Relaxed crystal structures

YZrO2N (Pnma), relaxed in r2SCAN:
{"group": "Pnma", "cell": {"a": 5.758, "b": 8.146, "c": 5.587}, "sites": [["Y", "4c", 0.0474, 0.25, 0.5131], ["Zr", "4a", 0, 0, 0], ["N", "4c", 0.4462, 0.25, 0.6034], ["O", "8d", 0.1745, 0.5509, 0.6713]]}
